Relaxed surfaces of MgZr2N3 (C2/m)

Miller indices refer to the conventional cell with roughly a = 5.5 Å, b = 9.6 Å, c = 5.5 Å, beta = 109.5°. A slab's termination, or an adsorbate's site, needn't be the most stable one. Unless it was free, the lattice is the bulk crystal's, which may come from another functional.

A (131) slab (8 Mg, 24 N and 16 Zr atoms), relaxed in RPBE:
48
Lattice="7.2258 0 0 2.8807 8.6705 0 0 0 21.8954" pbc="T T F"
N 6.199 0.377 7.53
N 1.755 1.818 7.474
N 4.688 3.294 7.496
N 7.565 4.644 7.464
N 3.292 6.126 7.528
N 6.074 7.556 7.543
Mg 3.949 1.053 7.562
Zr 6.848 2.526 7.634
Zr 2.508 3.958 7.634
Zr 5.452 5.431 7.624
Mg 8.287 6.865 7.569
Zr 3.97 8.326 7.614
N 2.492 3.961 9.748
N 5.416 5.42 9.741
N 3.969 8.317 9.739
Zr 6.109 0.34 9.803
N 3.953 1.079 9.81
Mg 1.803 1.792 9.802
N 6.882 2.531 9.758
Zr 4.674 3.202 9.818
Mg 7.578 4.706 9.811
N 8.289 6.838 9.784
Zr 3.189 6.158 9.858
Zr 6.186 7.607 9.856
Zr 6.811 2.512 12.04
Zr 2.583 3.961 12.037
N 6.164 0.369 12.086
Zr 4.008 1.108 12.093
N 4.708 3.281 12.112
Mg 5.42 5.413 12.084
N 3.28 6.158 12.148
Zr 8.324 6.917 12.078
N 6.116 7.588 12.137
Mg 3.969 8.327 12.093
N 1.803 1.802 12.157
N 7.581 4.699 12.155
Mg 6.168 0.395 14.334
Zr 1.802 1.793 14.282
Mg 4.711 3.254 14.327
Zr 7.546 4.688 14.272
Zr 3.264 6.161 14.262
Zr 6.149 7.593 14.262
N 3.918 1.072 14.365
N 6.924 2.563 14.352
N 2.48 3.993 14.367
N 5.432 5.475 14.432
N 8.31 6.825 14.4
N 4.017 8.301 14.421

A (131) slab with CO added as an adsorbate (1 C, 8 Mg, 24 N, 1 O and 16 Zr atoms), relaxed in RPBE with the first 24 atoms held:
50
Lattice="7.2258 0 0 2.8807 8.6705 0 0 0 21.8954" pbc="T T F"
N 1.755 1.818 6.224
N 4.688 3.294 6.246
N 7.565 4.644 6.214
N 6.199 0.377 6.28
Mg 3.949 1.053 6.312
N 3.292 6.126 6.278
Mg 8.287 6.865 6.319
N 6.074 7.556 6.293
Zr 6.848 2.526 6.384
Zr 2.508 3.958 6.384
Zr 5.452 5.431 6.374
Zr 3.97 8.326 6.364
N 6.882 2.531 8.508
N 2.492 3.961 8.498
N 5.416 5.42 8.491
N 8.289 6.838 8.534
N 3.969 8.317 8.489
Zr 6.109 0.34 8.553
N 3.953 1.079 8.56
Mg 1.803 1.792 8.552
Zr 4.674 3.202 8.568
Mg 7.578 4.706 8.561
Zr 3.189 6.158 8.608
Zr 6.186 7.607 8.606
N 6.141 0.361 10.837
Zr 6.816 2.51 10.773
Zr 2.573 3.944 10.79
Mg 5.413 5.416 10.814
Zr 8.31 6.904 10.814
Zr 3.992 1.094 10.852
N 4.699 3.266 10.867
N 7.576 4.695 10.884
N 3.273 6.145 10.881
N 6.128 7.6 10.886
Mg 3.988 8.335 10.87
N 1.815 1.806 10.951
Zr 7.57 4.699 13.003
Zr 3.236 6.171 12.993
Mg 6.233 0.324 13.067
N 6.927 2.556 13.115
Mg 4.721 3.343 13.088
N 2.447 4.016 13.083
N 8.305 6.808 13.132
Zr 6.135 7.473 13.084
N 3.981 8.284 13.126
N 4.121 1.173 13.156
Zr 1.676 1.854 13.164
N 5.421 5.45 13.183
C 3.585 0.695 14.339
O 2.894 1.524 15.069

A (131) slab with CO added as an adsorbate (1 C, 8 Mg, 24 N, 1 O and 16 Zr atoms), relaxed in RPBE with the first 24 atoms held:
50
Lattice="7.2258 0 0 2.8807 8.6705 0 0 0 21.8954" pbc="T T F"
N 1.755 1.818 6.224
N 4.688 3.294 6.246
N 7.565 4.644 6.214
N 6.199 0.377 6.28
Mg 3.949 1.053 6.312
N 3.292 6.126 6.278
Mg 8.287 6.865 6.319
N 6.074 7.556 6.293
Zr 6.848 2.526 6.384
Zr 2.508 3.958 6.384
Zr 5.452 5.431 6.374
Zr 3.97 8.326 6.364
N 6.882 2.531 8.508
N 2.492 3.961 8.498
N 5.416 5.42 8.491
N 8.289 6.838 8.534
N 3.969 8.317 8.489
Zr 6.109 0.34 8.553
N 3.953 1.079 8.56
Mg 1.803 1.792 8.552
Zr 4.674 3.202 8.568
Mg 7.578 4.706 8.561
Zr 3.189 6.158 8.608
Zr 6.186 7.607 8.606
N 6.155 0.378 10.834
Zr 3.984 1.098 10.849
Zr 6.811 2.523 10.776
Zr 2.59 3.936 10.804
Mg 5.412 5.398 10.822
Zr 8.313 6.93 10.819
Mg 3.967 8.336 10.836
N 1.813 1.8 10.898
N 4.708 3.268 10.888
N 7.583 4.703 10.886
N 3.265 6.147 10.883
N 6.1 7.574 10.894
Zr 7.588 4.704 13.003
Zr 3.219 6.155 12.998
Zr 6.094 7.502 13.01
Mg 6.209 0.367 13.082
N 4.071 1.052 13.129
Zr 1.691 1.782 13.104
N 6.953 2.578 13.078
N 2.45 4.045 13.064
N 8.299 6.828 13.145
N 5.43 5.483 13.179
N 3.994 8.296 13.151
Mg 4.839 3.37 13.254
C 3.622 1.608 14.328
O 4.421 2.259 15.081

A (131) slab with CO added as an adsorbate (1 C, 8 Mg, 24 N, 1 O and 16 Zr atoms), relaxed in RPBE with the first 24 atoms held:
50
Lattice="7.2258 0 0 2.8807 8.6705 0 0 0 21.8954" pbc="T T F"
N 1.755 1.818 6.224
N 4.688 3.294 6.246
N 7.565 4.644 6.214
N 6.199 0.377 6.28
Mg 3.949 1.053 6.312
N 3.292 6.126 6.278
Mg 8.287 6.865 6.319
N 6.074 7.556 6.293
Zr 6.848 2.526 6.384
Zr 2.508 3.958 6.384
Zr 5.452 5.431 6.374
Zr 3.97 8.326 6.364
N 6.882 2.531 8.508
N 2.492 3.961 8.498
N 5.416 5.42 8.491
N 8.289 6.838 8.534
N 3.969 8.317 8.489
Zr 6.109 0.34 8.553
N 3.953 1.079 8.56
Mg 1.803 1.792 8.552
Zr 4.674 3.202 8.568
Mg 7.578 4.706 8.561
Zr 3.189 6.158 8.608
Zr 6.186 7.607 8.606
N 6.154 0.373 10.843
Zr 4 1.1 10.825
Zr 6.808 2.529 10.793
Zr 2.548 3.941 10.819
Mg 5.433 5.406 10.822
Zr 8.327 6.917 10.809
Mg 3.971 8.349 10.847
N 4.704 3.279 10.865
N 7.587 4.692 10.907
N 3.274 6.142 10.881
N 6.119 7.585 10.864
N 1.802 1.808 10.953
Zr 3.294 6.164 12.993
Zr 6.136 7.581 12.979
Mg 6.161 0.303 13.1
N 3.916 1.074 13.138
N 6.753 2.46 13.141
Mg 4.645 3.321 13.066
N 2.515 4.012 13.073
Zr 7.563 4.82 13.109
N 5.432 5.486 13.149
N 4.045 8.275 13.122
Zr 1.921 1.717 13.17
N 8.319 6.844 13.166
C 7.274 2.925 14.339
O 0.707 2.089 15.086

A (10-1) slab (8 Mg, 24 N and 16 Zr atoms), relaxed in RPBE:
48
Lattice="6.4642 0 0 0 9.6989 0 0 0 21.8714" pbc="T T F"
N 1.694 0 7.53
N 4.777 0 7.53
N 1.657 3.276 7.46
N 4.839 3.259 7.495
N 1.657 6.423 7.46
N 4.839 6.44 7.495
Mg 0.026 1.601 7.561
Zr 3.231 1.614 7.603
Zr 0.037 4.849 7.617
Zr 3.23 4.849 7.638
Mg 0.026 8.098 7.561
Zr 3.231 8.085 7.603
N 3.224 1.622 9.735
N 0.031 4.849 9.743
N 3.224 8.077 9.735
Zr 1.572 0 9.828
Zr 4.881 0 9.826
N 0.029 1.622 9.78
Mg 1.625 3.217 9.79
Zr 4.889 3.187 9.81
N 3.241 4.849 9.752
Mg 1.625 6.482 9.79
Zr 4.889 6.512 9.81
N 0.029 8.077 9.78
Zr 3.284 4.849 12.044
Zr 6.44 4.849 12.045
N 1.615 0 12.119
N 4.825 0 12.129
Mg 3.232 1.633 12.081
Zr 6.431 1.663 12.061
N 1.633 3.228 12.137
N 4.828 3.228 12.091
N 1.633 6.471 12.137
N 4.828 6.471 12.091
Zr 6.431 8.036 12.061
Mg 3.232 8.066 12.081
Zr 1.627 0 14.233
Zr 4.819 0 14.255
Zr 1.626 3.236 14.268
Mg 4.831 3.249 14.31
N 0.079 4.849 14.341
N 3.163 4.849 14.341
Zr 1.626 6.463 14.268
Mg 4.831 6.45 14.31
N 0.018 1.59 14.377
N 3.199 1.574 14.412
N 0.018 8.109 14.377
N 3.199 8.125 14.412

A (10-1) slab with CO added as an adsorbate (1 C, 8 Mg, 24 N, 1 O and 16 Zr atoms), relaxed in RPBE with the first 24 atoms held:
50
Lattice="6.4642 0 0 0 9.6989 0 0 0 21.8714" pbc="T T F"
N 1.657 3.276 6.21
N 4.839 3.259 6.245
N 1.657 6.423 6.21
N 4.839 6.44 6.245
N 1.694 0 6.28
N 4.777 0 6.28
Mg 0.026 1.601 6.311
Mg 0.026 8.098 6.311
Zr 3.231 1.614 6.353
Zr 0.037 4.849 6.367
Zr 3.23 4.849 6.388
Zr 3.231 8.085 6.353
N 0.029 1.622 8.53
N 3.224 1.622 8.485
Mg 1.625 3.217 8.54
N 0.031 4.849 8.493
N 3.241 4.849 8.502
Mg 1.625 6.482 8.54
N 0.029 8.077 8.53
N 3.224 8.077 8.485
Zr 1.572 0 8.578
Zr 4.881 0 8.576
Zr 4.889 3.187 8.56
Zr 4.889 6.512 8.56
Mg 3.235 1.634 10.804
Zr 6.453 1.66 10.803
N 4.834 3.228 10.842
Zr 6.442 4.83 10.789
Zr 3.244 4.853 10.839
N 4.845 6.465 10.833
Zr 0.001 8.024 10.817
Mg 3.24 8.063 10.811
N 1.618 3.237 10.884
N 1.618 6.463 10.93
N 1.635 9.695 10.864
N 4.833 9.692 10.874
Zr 1.623 0 12.967
Zr 4.856 0.01 12.993
Mg 4.785 3.189 13.049
N 3.174 4.873 13.04
N 0.029 1.581 13.119
Zr 1.682 3.107 13.101
N 6.333 4.857 13.126
Mg 4.827 6.514 13.068
N 0.03 8.141 13.083
N 3.227 1.591 13.173
Zr 1.743 6.576 13.162
N 3.224 8.102 13.175
C 0.558 4.682 14.314
O 0.78 5.733 15.052

A (10-1) slab with CO added as an adsorbate (1 C, 8 Mg, 24 N, 1 O and 16 Zr atoms), relaxed in RPBE with the first 24 atoms held:
50
Lattice="6.4642 0 0 0 9.6989 0 0 0 21.8714" pbc="T T F"
N 1.657 3.276 6.21
N 4.839 3.259 6.245
N 1.657 6.423 6.21
N 4.839 6.44 6.245
N 1.694 0 6.28
N 4.777 0 6.28
Mg 0.026 1.601 6.311
Mg 0.026 8.098 6.311
Zr 3.231 1.614 6.353
Zr 0.037 4.849 6.367
Zr 3.23 4.849 6.388
Zr 3.231 8.085 6.353
N 0.029 1.622 8.53
N 3.224 1.622 8.485
Mg 1.625 3.217 8.54
N 0.031 4.849 8.493
N 3.241 4.849 8.502
Mg 1.625 6.482 8.54
N 0.029 8.077 8.53
N 3.224 8.077 8.485
Zr 1.572 0 8.578
Zr 4.881 0 8.576
Zr 4.889 3.187 8.56
Zr 4.889 6.512 8.56
N 4.831 0 10.85
Mg 3.242 1.619 10.84
Zr 6.419 1.641 10.831
N 4.834 3.231 10.835
Zr 3.281 4.849 10.794
Zr 6.447 4.849 10.805
N 4.834 6.468 10.835
Mg 3.242 8.08 10.84
Zr 6.419 8.058 10.831
N 1.614 0 10.868
N 1.628 3.232 10.876
N 1.628 6.467 10.876
Zr 1.649 0 12.99
Zr 1.638 3.227 13.012
Zr 1.638 6.472 13.012
Zr 4.842 0 13.103
N 0.049 1.615 13.116
N 3.195 1.588 13.146
Mg 4.835 3.259 13.066
N 0.08 4.849 13.073
N 3.177 4.849 13.08
Mg 4.835 6.44 13.066
N 0.049 8.084 13.116
N 3.195 8.111 13.146
C 5.127 9.696 15.493
O 5.396 9.693 16.616
